Relaxed structures from a DFT study of these cases:
- the reaction Hf(NMe2)4 → HfC8H24N4(H)* (in which the surface's O-H bond parts, with what it took from the surface in brackets; Hf(NMe2)4 = tetrakis(dimethylamido)hafnium) at a full inhibitor layer of ethanol (bound by EtOH + OH* → C2H5O* + H2O; 5.9 per nm²), less one molecule per cell, on amorphous HfO2 with 6.7 OH per nm²
- the reaction O-H* + Hf(NMe2)4 → O-Hf(NMe2)3* + HNMe2 (Hf(NMe2)4 = tetrakis(dimethylamido)hafnium) at a full inhibitor layer of ethanol (bound by EtOH + OH* → C2H5O* + H2O; 5.9 per nm²), less one molecule per cell, on amorphous HfO2 with 6.7 OH per nm²
- tetrakis(dimethylamido)hafnium adsorbed on a full inhibitor layer of ethanol (bound by EtOH + OH* → C2H5O* + H2O; 5.9 per nm²), less one molecule per cell, on amorphous HfO2 with 6.7 OH per nm²
- the reaction [C2H5O]* + Hf(NMe2)4 → NMe2* + [C2H5O]Hf(NMe2)3 (Hf(NMe2)4 = tetrakis(dimethylamido)hafnium) at a full inhibitor layer of ethanol (bound by EtOH + OH* → C2H5O* + H2O; 5.9 per nm²), less one molecule per cell, on amorphous HfO2 with 6.7 OH per nm²
- the reaction [C2H5O]* + Hf(NMe2)4 → NMe2* + [C2H5O]Hf(NMe2)3 (Hf(NMe2)4 = tetrakis(dimethylamido)hafnium) at a full inhibitor layer of ethanol (bound by EtOH + OH* → C2H5O* + H2O; 5.9 per nm²) on amorphous HfO2 with 6.7 OH per nm²
- the reaction O-H* + Hf(NMe2)4 → O-Hf(NMe2)3* + HNMe2 (Hf(NMe2)4 = tetrakis(dimethylamido)hafnium) at a full inhibitor layer of ethanol (bound by EtOH + OH* → C2H5O* + H2O; 5.9 per nm²) on amorphous HfO2 with 6.7 OH per nm²
- tetrakis(dimethylamido)hafnium adsorbed on a full inhibitor layer of ethanol (bound by EtOH + OH* → C2H5O* + H2O; 5.9 per nm²) on amorphous HfO2 with 6.7 OH per nm²
- the reaction Hf(NMe2)4 → HfC8H24N4(H)* (in which the surface's O-H bond parts, with what it took from the surface in brackets; Hf(NMe2)4 = tetrakis(dimethylamido)hafnium) at a full inhibitor layer of ethanol (bound by EtOH + OH* → C2H5O* + H2O; 5.9 per nm²) on amorphous HfO2 with 6.7 OH per nm²

They can include metastable forms and reference structures, such as a clean host or a free molecule. Learned potentials proposed many of the starting structures, and made any amorphous part.

A slab (C12H38Hf28O63), relaxed in r2SCAN+rVV10 with the first 49 atoms held:
141
Lattice="11.0452 0 0 -0.3012 10.8186 0 0 0 30" pbc="T T F"
H 3.936 6.808 6
O 4.147 7.473 6.655
H 0.503 1.544 7.021
H 2.618 3.776 7.005
O 1.034 0.885 7.479
O 1.971 3.436 7.627
H 6.892 8.544 7.691
O 1.544 9.102 7.87
O 9.528 8.735 8.066
Hf 3.057 7.979 8.209
H 4.377 10.627 8.22
O 2.018 6.307 8.3
O 4.565 9.685 8.312
O 6.901 8.257 8.61
Hf -0.088 9.996 8.559
O 10.165 4.413 8.75
Hf 2.333 1.742 8.914
O 4.261 1.958 8.916
Hf 1.026 4.792 8.981
H 6.879 6.044 8.958
O 9.872 0.572 9.287
O 6.962 5.309 9.578
O 7.571 2.533 9.751
Hf 8.725 8.243 9.782
O 1.72 0.124 9.932
Hf 5.617 9.168 10.042
O 1.548 3.061 10.13
Hf 8.717 4.309 10.109
O 3.958 7.954 10.117
Hf 5.618 2.347 10.356
O 9.403 6.454 10.389
O 10.53 9.066 10.431
O 5.564 0.263 10.567
Hf 8.797 1.012 10.78
O 7.66 9.826 10.836
O 0.983 5.385 10.872
O 5.046 4.194 10.951
O 6.887 7.56 10.973
O 9.74 2.813 11.216
Hf 6.206 5.764 11.69
O 1.466 8.172 11.661
Hf 0.733 10.249 11.7
Hf -0.152 6.857 11.828
Hf 0.517 3.438 11.92
O 7.726 4.499 11.956
O 4.279 2.079 12.061
O 6.846 1.814 12.203
Hf 3.387 7.977 12.179
O 5.192 9.052 12.168
O 9.97 0.18 12.261
O 4.174 6.12 12.348
O 1 1.492 12.356
Hf 5.154 0.296 12.633
O 10.28 5.04 12.587
O 2.787 10.191 12.551
Hf 4.039 3.962 12.818
O 9.406 8.107 12.805
Hf 7.378 8.682 12.752
O 2.071 4 13.152
O 6.754 6.882 13.466
O 6.71 10.46 13.476
Hf 7.474 3.15 13.588
O 5.8 4.311 13.621
O 0.447 9.913 13.733
O 0.397 6.873 13.902
Hf 10.784 1.071 13.994
O -0.06 3.16 14.207
O 3.018 8.115 14.242
O 8.857 1.748 14.287
O 4.472 0.042 14.539
Hf 10.241 5.152 14.567
Hf 10.155 8.61 14.747
O 8.293 4.708 14.836
Hf 2.247 10.088 14.763
O 3.861 2.793 14.887
O 7.912 8.748 14.876
O 6.531 1.879 15.011
H 5.695 5.002 14.96
Hf 7.887 0.152 15.134
O 1.543 1.234 15.099
Hf 1.872 3.346 15.12
O 3.225 5.212 15.13
Hf 1.933 6.791 15.342
Hf 7.475 6.658 15.392
O 9.605 10.524 15.387
O 9.509 6.841 15.606
O 0.761 5.042 15.798
O 5.809 5.451 15.87
O 0.999 8.624 15.86
Hf 4.846 1.442 15.952
O 6.5 0.026 16.714
O 3.076 10.792 16.704
Hf 4.181 4.862 16.966
H 7.829 3.104 17.095
H 5.991 9.981 17.088
O 2.492 3.516 17.188
O 2.915 6.606 17.21
O 7.124 7.362 17.226
O 5.147 2.928 17.433
H 8.454 8.932 17.462
H 2.001 1.056 17.796
H 2.958 8.567 17.767
C 2.573 0.127 17.874
H 7.306 4.567 17.932
H 1.548 10.125 17.908
H 0.738 2.84 18.03
C 7.455 3.492 18.045
H 0.964 4.589 18.071
C 7.903 8.18 18.055
C 1.48 3.633 18.199
H 9.558 6.817 18.213
C 2.897 7.589 18.246
C 6.166 2.802 18.441
H 0.76 7.624 18.449
H 6.354 1.735 18.601
O 4.848 5.386 18.71
H 7.242 8.747 18.731
H 8.212 3.325 18.816
C 8.894 7.375 18.877
H 3.788 7.455 18.858
C 3.443 0.139 19.115
H 4.121 0.997 19.105
C 1.64 7.481 19.077
H 3.745 10.05 19.181
H 5.77 3.22 19.371
H 8.371 6.664 19.519
H 9.501 8.031 19.505
C 2.064 3.518 19.587
H 1.574 6.502 19.558
H 5.762 7.011 19.551
H 2.561 2.56 19.733
H 2.795 4.309 19.759
C 5.533 5.963 19.78
H 6.501 5.456 19.9
H 1.633 8.247 19.857
H 2.83 0.208 20.017
H 1.271 3.615 20.332
H 3.784 6.368 20.991
C 4.748 5.861 21.075
H 4.561 4.816 21.332
H 5.307 6.319 21.894

A slab (C12H38Hf28O63), relaxed in r2SCAN+rVV10 with the first 49 atoms held:
141
Lattice="11.0452 0 0 -0.3012 10.8186 0 0 0 30" pbc="T T F"
H 3.936 6.808 6
O 4.147 7.473 6.655
H 0.503 1.544 7.021
H 2.618 3.776 7.005
O 1.034 0.885 7.479
O 1.971 3.436 7.627
H 6.892 8.544 7.691
O 1.544 9.102 7.87
O 9.528 8.735 8.066
Hf 3.057 7.979 8.209
H 4.377 10.627 8.22
O 2.018 6.307 8.3
O 4.565 9.685 8.312
O 6.901 8.257 8.61
Hf -0.088 9.996 8.559
O 10.165 4.413 8.75
Hf 2.333 1.742 8.914
O 4.261 1.958 8.916
Hf 1.026 4.792 8.981
H 6.879 6.044 8.958
O 9.872 0.572 9.287
O 6.962 5.309 9.578
O 7.571 2.533 9.751
Hf 8.725 8.243 9.782
O 1.72 0.124 9.932
Hf 5.617 9.168 10.042
O 1.548 3.061 10.13
Hf 8.717 4.309 10.109
O 3.958 7.954 10.117
Hf 5.618 2.347 10.356
O 9.403 6.454 10.389
O 10.53 9.066 10.431
O 5.564 0.263 10.567
Hf 8.797 1.012 10.78
O 7.66 9.826 10.836
O 0.983 5.385 10.872
O 5.046 4.194 10.951
O 6.887 7.56 10.973
O 9.74 2.813 11.216
Hf 6.206 5.764 11.69
O 1.466 8.172 11.661
Hf 0.733 10.249 11.7
Hf -0.152 6.857 11.828
Hf 0.517 3.438 11.92
O 7.726 4.499 11.956
O 4.279 2.079 12.061
O 6.846 1.814 12.203
Hf 3.387 7.977 12.179
O 5.192 9.052 12.168
O 9.97 0.18 12.261
O 4.174 6.12 12.348
O 1 1.492 12.356
Hf 5.154 0.296 12.633
O 10.281 5.04 12.587
O 2.787 10.191 12.551
Hf 4.039 3.962 12.818
O 9.407 8.107 12.805
Hf 7.378 8.682 12.752
O 2.071 4 13.152
O 6.754 6.882 13.466
O 6.71 10.46 13.476
Hf 7.474 3.15 13.588
O 5.8 4.311 13.621
O 0.447 9.913 13.733
O 0.398 6.872 13.901
Hf 10.784 1.071 13.994
O -0.06 3.16 14.208
O 3.019 8.115 14.241
O 8.857 1.748 14.287
O 4.472 0.042 14.539
Hf 10.241 5.152 14.567
Hf 10.155 8.61 14.747
O 8.293 4.708 14.835
Hf 2.247 10.088 14.763
O 3.861 2.793 14.888
O 7.912 8.748 14.876
O 6.531 1.879 15.011
H 5.696 5.001 14.959
Hf 7.887 0.152 15.134
O 1.543 1.234 15.098
Hf 1.872 3.346 15.12
O 3.225 5.211 15.129
Hf 1.933 6.791 15.341
Hf 7.476 6.658 15.392
O 9.605 10.524 15.388
O 9.509 6.841 15.605
O 0.762 5.043 15.798
O 5.81 5.451 15.869
O 0.999 8.624 15.86
Hf 4.846 1.442 15.952
O 6.5 0.026 16.714
O 3.076 10.793 16.705
Hf 4.182 4.862 16.965
H 7.829 3.103 17.095
H 5.991 9.981 17.089
O 2.492 3.516 17.188
O 2.918 6.606 17.208
O 7.124 7.362 17.225
O 5.148 2.927 17.433
H 8.445 8.938 17.465
H 2 1.056 17.798
H 2.951 8.569 17.762
C 2.573 0.127 17.874
H 7.307 4.566 17.931
H 1.547 10.124 17.908
H 0.728 2.858 18.025
C 7.455 3.491 18.045
H 0.977 4.603 18.076
C 7.899 8.18 18.056
C 1.48 3.64 18.199
H 9.566 6.829 18.204
C 2.903 7.591 18.243
C 6.166 2.801 18.441
H 0.769 7.61 18.47
H 6.354 1.734 18.601
O 4.848 5.385 18.71
H 7.238 8.741 18.737
H 8.213 3.324 18.816
H 3.803 7.465 18.845
C 8.898 7.377 18.872
C 3.444 0.138 19.115
H 4.119 0.997 19.107
C 1.657 7.474 19.089
H 3.748 10.049 19.177
H 5.77 3.219 19.371
H 8.381 6.658 19.509
H 5.767 7.01 19.548
H 9.5 8.034 19.505
C 2.062 3.51 19.588
H 1.604 6.496 19.572
H 2.535 2.54 19.733
H 2.812 4.283 19.76
C 5.534 5.962 19.779
H 6.501 5.453 19.9
H 1.653 8.242 19.867
H 2.831 0.202 20.018
H 1.271 3.627 20.332
H 3.786 6.373 20.987
C 4.748 5.865 21.074
H 4.56 4.822 21.334
H 5.308 6.326 21.891

A slab (C12H38Hf28O63), relaxed in r2SCAN+rVV10 with the first 49 atoms held:
141
Lattice="11.0452 0 0 -0.3012 10.8186 0 0 0 30" pbc="T T F"
H 3.936 6.808 6
O 4.147 7.473 6.655
H 0.503 1.544 7.021
H 2.618 3.776 7.005
O 1.034 0.885 7.479
O 1.971 3.436 7.627
H 6.892 8.544 7.691
O 1.544 9.102 7.87
O 9.528 8.735 8.066
Hf 3.057 7.979 8.209
H 4.377 10.627 8.22
O 2.018 6.307 8.3
O 4.565 9.685 8.312
O 6.901 8.257 8.61
Hf -0.088 9.996 8.559
O 10.165 4.413 8.75
Hf 2.333 1.742 8.914
O 4.261 1.958 8.916
Hf 1.026 4.792 8.981
H 6.879 6.044 8.958
O 9.872 0.572 9.287
O 6.962 5.309 9.578
O 7.571 2.533 9.751
Hf 8.725 8.243 9.782
O 1.72 0.124 9.932
Hf 5.617 9.168 10.042
O 1.548 3.061 10.13
Hf 8.717 4.309 10.109
O 3.958 7.954 10.117
Hf 5.618 2.347 10.356
O 9.403 6.454 10.389
O 10.53 9.066 10.431
O 5.564 0.263 10.567
Hf 8.797 1.012 10.78
O 7.66 9.826 10.836
O 0.983 5.385 10.872
O 5.046 4.194 10.951
O 6.887 7.56 10.973
O 9.74 2.813 11.216
Hf 6.206 5.764 11.69
O 1.466 8.172 11.661
Hf 0.733 10.249 11.7
Hf -0.152 6.857 11.828
Hf 0.517 3.438 11.92
O 7.726 4.499 11.956
O 4.279 2.079 12.061
O 6.846 1.814 12.203
Hf 3.387 7.977 12.179
O 5.192 9.052 12.168
O 9.882 0.179 12.322
O 0.957 1.474 12.348
O 4.172 6.121 12.355
O 2.737 10.188 12.549
O 10.284 5.041 12.581
Hf 5.171 0.317 12.665
Hf 4.049 3.957 12.842
O 9.416 8.077 12.78
Hf 7.39 8.715 12.755
O 2.077 3.956 13.15
O 6.761 6.928 13.488
O 6.653 10.432 13.536
Hf 7.467 3.121 13.603
O 5.825 4.338 13.605
O 0.376 9.932 13.748
O 0.385 6.873 13.911
Hf 10.752 1.1 13.968
O -0.077 3.151 14.154
O 2.99 8.112 14.241
O 4.403 0.026 14.53
O 8.851 1.716 14.453
Hf 10.239 5.121 14.559
Hf 10.182 8.514 14.722
O 6.402 1.861 14.808
O 8.296 4.68 14.846
O 8.05 8.832 14.849
Hf 2.22 10.067 14.756
H 5.718 4.966 14.941
O 3.851 2.793 14.967
O 1.451 1.22 15.133
Hf 1.893 3.302 15.13
O 3.241 5.214 15.093
Hf 7.768 0.148 15.244
Hf 7.469 6.618 15.392
Hf 1.953 6.758 15.354
O 9.505 6.797 15.604
O 9.689 10.521 15.692
O 0.771 5.015 15.771
O 5.831 5.402 15.863
O 0.97 8.605 15.863
Hf 4.913 1.313 16.03
H 10.267 10.771 16.424
O 6.481 0.174 16.691
O 2.987 10.778 16.686
Hf 4.192 4.784 16.931
H 7.838 2.989 17.138
O 2.459 3.508 17.204
O 2.919 6.565 17.199
O 7.154 7.347 17.188
O 5.158 2.886 17.432
H 8.359 9 17.451
H 2.995 8.536 17.735
H 1.894 0.999 17.795
C 2.505 0.09 17.867
H 7.333 4.49 17.919
H 1.52 10.054 17.928
H 0.651 2.949 18.019
C 7.821 8.237 18.039
C 7.459 3.416 18.07
H 0.994 4.676 18.076
C 1.445 3.688 18.201
C 2.936 7.562 18.224
H 9.536 6.968 18.318
C 6.153 2.761 18.467
H 0.802 7.606 18.492
H 6.317 1.695 18.648
H 7.084 8.784 18.639
O 4.845 5.335 18.67
H 3.843 7.43 18.81
H 8.205 3.261 18.855
C 8.814 7.511 18.931
C 3.398 0.149 19.091
H 4.019 1.049 19.072
C 1.703 7.47 19.094
H 3.759 10.101 19.129
H 5.749 3.211 19.378
H 5.785 6.962 19.478
C 2.003 3.525 19.597
H 1.65 6.5 19.592
H 8.304 6.793 19.576
H 9.357 8.218 19.564
C 5.549 5.92 19.725
H 2.407 2.526 19.753
H 2.802 4.248 19.771
H 6.513 5.405 19.841
H 1.723 8.247 19.862
H 2.801 0.175 20.006
H 1.213 3.701 20.332
H 3.82 6.361 20.949
C 4.778 5.843 21.03
H 4.582 4.805 21.304
H 5.352 6.307 21.835

A slab (C20H62Hf29N4O63), relaxed in r2SCAN+rVV10 with the first 49 atoms held:
178
Lattice="11.0452 0 0 -0.3012 10.8186 0 0 0 32.5" pbc="T T F"
H 3.936 6.808 6
O 4.147 7.473 6.655
H 0.503 1.544 7.021
H 2.618 3.776 7.005
O 1.034 0.885 7.479
O 1.971 3.436 7.627
H 6.892 8.544 7.691
O 1.544 9.102 7.869
O 9.528 8.735 8.066
Hf 3.057 7.979 8.209
H 4.377 10.627 8.22
O 2.018 6.307 8.3
O 4.565 9.685 8.312
O 6.901 8.257 8.61
Hf -0.088 9.996 8.559
O 10.165 4.413 8.75
Hf 2.333 1.742 8.914
O 4.261 1.958 8.916
Hf 1.026 4.792 8.981
H 6.879 6.044 8.958
O 9.872 0.572 9.287
O 6.962 5.309 9.578
O 7.571 2.533 9.751
Hf 8.725 8.243 9.782
O 1.72 0.124 9.932
Hf 5.617 9.168 10.042
O 1.548 3.061 10.13
Hf 8.717 4.309 10.109
O 3.958 7.954 10.117
Hf 5.618 2.347 10.356
O 9.403 6.454 10.389
O 10.53 9.066 10.431
O 5.564 0.263 10.567
Hf 8.797 1.012 10.78
O 7.66 9.826 10.836
O 0.983 5.385 10.872
O 5.046 4.194 10.951
O 6.887 7.56 10.973
O 9.74 2.813 11.216
Hf 6.206 5.764 11.69
O 1.466 8.172 11.661
Hf 0.733 10.249 11.7
Hf -0.152 6.857 11.828
Hf 0.517 3.438 11.92
O 7.726 4.499 11.956
O 4.279 2.079 12.061
O 6.846 1.814 12.203
Hf 3.387 7.977 12.179
O 5.192 9.052 12.168
O 9.956 0.2 12.272
O 1.001 1.499 12.371
O 4.177 6.126 12.356
Hf 5.227 0.295 12.645
O 10.26 5.042 12.557
O 2.772 10.183 12.563
Hf 4.015 3.96 12.788
O 9.387 8.128 12.8
Hf 7.346 8.684 12.794
O 2.036 4.083 13.144
O 6.762 6.867 13.465
Hf 7.427 3.136 13.623
O 6.682 10.42 13.609
O 5.762 4.277 13.658
O 0.44 9.925 13.722
O 0.398 6.88 13.863
Hf 10.749 1.074 13.993
O -0.086 3.164 14.18
O 3.006 8.122 14.245
O 8.829 1.755 14.403
O 4.462 0.056 14.517
Hf 10.206 5.145 14.525
O 3.74 2.795 14.686
Hf 10.141 8.602 14.707
Hf 2.25 10.088 14.721
O 8.256 4.711 14.831
H 5.487 5.292 15.023
O 7.91 8.697 14.974
O 1.516 1.249 15.127
O 6.472 1.788 15.099
Hf 1.81 3.393 15.094
O 3.175 5.239 15.178
Hf 1.877 6.822 15.324
Hf 7.923 0.136 15.357
Hf 7.516 6.633 15.441
O 9.638 10.498 15.383
O 9.555 6.823 15.533
Hf 4.677 1.577 15.828
O 0.708 5.066 15.766
O 0.97 8.646 15.847
O 5.662 5.72 15.907
O 3.481 0.015 16.684
H 7.632 3.222 16.76
Hf 4.057 5.042 17.044
H 0.215 0.958 17.131
O 4.968 3.159 17.168
O 2.413 3.609 17.175
O 2.759 6.724 17.24
O 7.611 0.12 17.336
O 7.615 6.735 17.42
H 9.39 10.091 17.465
H 2.246 1.334 17.673
H 9.713 1.608 17.667
H 9.534 7.415 17.709
H 1.494 10.459 17.748
C 2.64 0.321 17.79
H 0.485 3.226 17.804
C 7.297 3.434 17.773
H 6.135 1.644 17.938
H 7.179 4.513 17.876
C 10.564 0.987 17.969
H 2.315 8.574 17.965
C 6.001 2.731 18.061
C 1.357 3.806 18.126
H 1.044 4.849 18.094
H 0.166 8.97 18.05
C 8.675 7.043 18.285
N 9.757 10.473 18.334
C 2.606 7.6 18.358
H 5.537 9.357 18.447
H 8.068 3.111 18.471
H 9.578 5.079 18.459
H -0.005 1.446 18.831
H 0.616 6.949 18.838
H 3.576 7.686 18.841
O 4.506 5.361 18.916
H 5.858 7.679 18.903
C 10.731 9.508 18.867
H 8.355 7.844 18.954
C 3.382 0.202 19.096
H 4.217 0.905 19.123
H 5.655 2.89 19.079
C 9.136 5.847 19.101
H 3.477 10.018 19.232
C 1.58 7.077 19.331
C 5.739 8.697 19.297
Hf 8.089 0.014 19.439
C 1.771 3.414 19.526
H 10.213 8.807 19.52
H 0.443 10.005 19.461
H 1.982 2.35 19.608
H 8.303 5.396 19.644
H 1.893 6.12 19.741
H 2.671 3.956 19.819
H 9.884 6.156 19.836
H 2.737 0.431 19.948
H 4.859 8.713 19.956
N 6.912 9.126 20.026
H 0.971 3.662 20.23
C 5.015 5.262 20.215
H 6.05 5.625 20.209
H 1.454 7.777 20.161
H 0.353 0.784 20.485
N 7.017 1.469 20.464
H 8.7 2.734 20.531
H 5.056 4.205 20.508
H 7.159 3.592 20.601
H 7.247 7.19 20.766
C 7.677 2.674 20.916
H 5.38 0.268 20.993
H 5.014 1.999 20.979
H 4.096 7.061 21.012
N 9.461 0.142 21.06
C 7.209 8.228 21.119
C 5.799 1.254 21.204
C 4.217 6.009 21.268
C 10.829 0.488 21.361
H 3.228 5.57 21.405
H 8.174 8.466 21.563
H 0.035 10.482 21.847
H 6.442 8.275 21.907
H 7.742 2.706 22.014
H 10.873 1.339 22.062
H 4.745 5.952 22.223
H 7.436 10.595 22.25
H 5.977 1.316 22.291
C 8.789 0.04 22.35
H 8.848 0.982 22.917
H 8.96 10.087 22.98

A slab (C18H55Hf29N3O63), relaxed in r2SCAN+rVV10 with the first 49 atoms held:
168
Lattice="11.0452 0 0 -0.3012 10.8186 0 0 0 32.5" pbc="T T F"
H 3.936 6.808 6
O 4.147 7.473 6.655
H 0.503 1.544 7.021
H 2.618 3.776 7.005
O 1.034 0.885 7.479
O 1.971 3.436 7.627
H 6.892 8.544 7.691
O 1.544 9.102 7.869
O 9.528 8.735 8.066
Hf 3.057 7.979 8.209
H 4.377 10.627 8.22
O 2.018 6.307 8.3
O 4.565 9.685 8.312
O 6.901 8.257 8.61
Hf -0.088 9.996 8.559
O 10.165 4.413 8.75
Hf 2.333 1.742 8.914
O 4.261 1.958 8.916
Hf 1.026 4.792 8.981
H 6.879 6.044 8.958
O 9.872 0.572 9.287
O 6.962 5.309 9.578
O 7.571 2.533 9.751
Hf 8.725 8.243 9.782
O 1.72 0.124 9.932
Hf 5.617 9.168 10.042
O 1.548 3.061 10.13
Hf 8.717 4.309 10.109
O 3.958 7.954 10.117
Hf 5.618 2.347 10.356
O 9.403 6.454 10.389
O 10.53 9.066 10.431
O 5.564 0.263 10.567
Hf 8.797 1.012 10.78
O 7.66 9.826 10.836
O 0.983 5.385 10.872
O 5.046 4.194 10.951
O 6.887 7.56 10.973
O 9.74 2.813 11.216
Hf 6.206 5.764 11.69
O 1.466 8.172 11.661
Hf 0.733 10.249 11.7
Hf -0.152 6.857 11.828
Hf 0.517 3.438 11.92
O 7.726 4.499 11.956
O 4.279 2.079 12.061
O 6.846 1.814 12.203
Hf 3.387 7.977 12.179
O 5.192 9.052 12.168
O 9.971 0.19 12.26
O 1.007 1.497 12.362
O 4.172 6.125 12.35
Hf 5.199 0.297 12.649
O 10.268 5.044 12.57
O 2.785 10.19 12.576
Hf 4.03 3.959 12.792
O 9.398 8.116 12.815
Hf 7.361 8.665 12.776
O 2.057 4.053 13.144
O 6.756 6.865 13.469
O 6.7 10.426 13.53
Hf 7.437 3.153 13.599
O 5.772 4.307 13.637
O 0.448 9.915 13.729
O 0.394 6.873 13.885
Hf 10.766 1.071 13.988
O -0.077 3.161 14.174
O 3.017 8.11 14.247
O 8.842 1.765 14.346
Hf 10.214 5.152 14.545
O 4.489 0.036 14.554
Hf 10.15 8.607 14.744
O 3.795 2.789 14.753
O 8.261 4.727 14.836
Hf 2.253 10.089 14.753
O 7.904 8.708 14.943
O 6.466 1.817 14.97
H 5.498 5.231 15.034
O 1.523 1.237 15.112
Hf 1.83 3.359 15.089
Hf 7.911 0.14 15.218
O 3.184 5.209 15.193
Hf 1.894 6.807 15.324
Hf 7.5 6.642 15.447
O 9.621 10.515 15.373
O 9.547 6.831 15.594
O 0.728 5.034 15.768
Hf 4.755 1.555 15.868
O 5.667 5.655 15.922
O 0.995 8.636 15.855
O 3.458 0.033 16.696
H 7.807 2.725 16.757
O 7.175 0.177 17.086
Hf 4.054 4.956 17.055
O 2.463 3.461 17.174
O 5.157 3.115 17.268
O 2.718 6.612 17.261
H 7.63 4.368 17.376
O 7.44 6.876 17.407
C 7.584 3.315 17.641
H 10.503 0.199 17.653
H 1.936 0.959 17.717
H 0.642 2.625 17.678
H 0.741 4.375 17.843
C 2.719 0.217 17.895
C 1.29 3.45 18.017
H 5.414 8.836 18.023
H 0.187 6.979 18.09
H 9.168 7.781 18.072
H 2.284 8.39 18.149
H 1.916 10.1 18.133
C 6.229 2.986 18.212
H -0.113 9.54 18.257
H 8.345 3.126 18.403
C 2.292 7.334 18.415
C 8.305 7.214 18.453
H 6.191 1.962 18.593
H 9.404 5.349 18.572
C 10.435 10.47 18.57
H 3.938 1.676 18.936
C 0.929 6.904 18.889
C 3.622 0.635 19.039
O 4.387 5.286 18.959
Hf 7.364 10.786 19.021
H 0.421 0.239 19.148
H 6.018 3.629 19.064
C 5.297 8.608 19.087
H 4.205 10.817 19.084
C 8.79 5.99 19.209
H 3.031 7.17 19.192
H 5.566 7.553 19.22
H 7.783 7.874 19.156
H 0.94 5.881 19.263
H 4.238 8.725 19.339
N 9.261 10.226 19.362
C 1.59 3.295 19.489
H 7.939 5.404 19.565
H 1.932 2.297 19.747
H 0.613 7.556 19.706
H 2.351 4.013 19.794
N 6.103 9.491 19.908
H 3.105 0.539 19.998
H 0.678 3.5 20.056
H 9.389 6.286 20.074
C 4.671 5.141 20.322
H 9.763 1.768 20.42
N 7.696 1.41 20.505
H 5.727 5.395 20.497
H 9.948 8.556 20.472
H 4.55 4.084 20.601
C 9.579 9.581 20.616
H 8.79 3.208 20.785
H 5.628 1.359 20.91
C 8.876 2.12 20.951
H 2.743 5.768 21.1
H 3.966 7.049 21.087
H 6.391 2.935 21.195
C 3.803 5.983 21.244
H 10.357 10.14 21.16
C 6.542 1.847 21.26
C 5.919 9.223 21.314
H 8.7 9.524 21.263
H 6.223 8.197 21.574
H 4.861 9.33 21.602
H 6.503 9.918 21.92
H 9.049 1.979 22.03
H 6.654 1.611 22.331
H 4.058 5.754 22.282
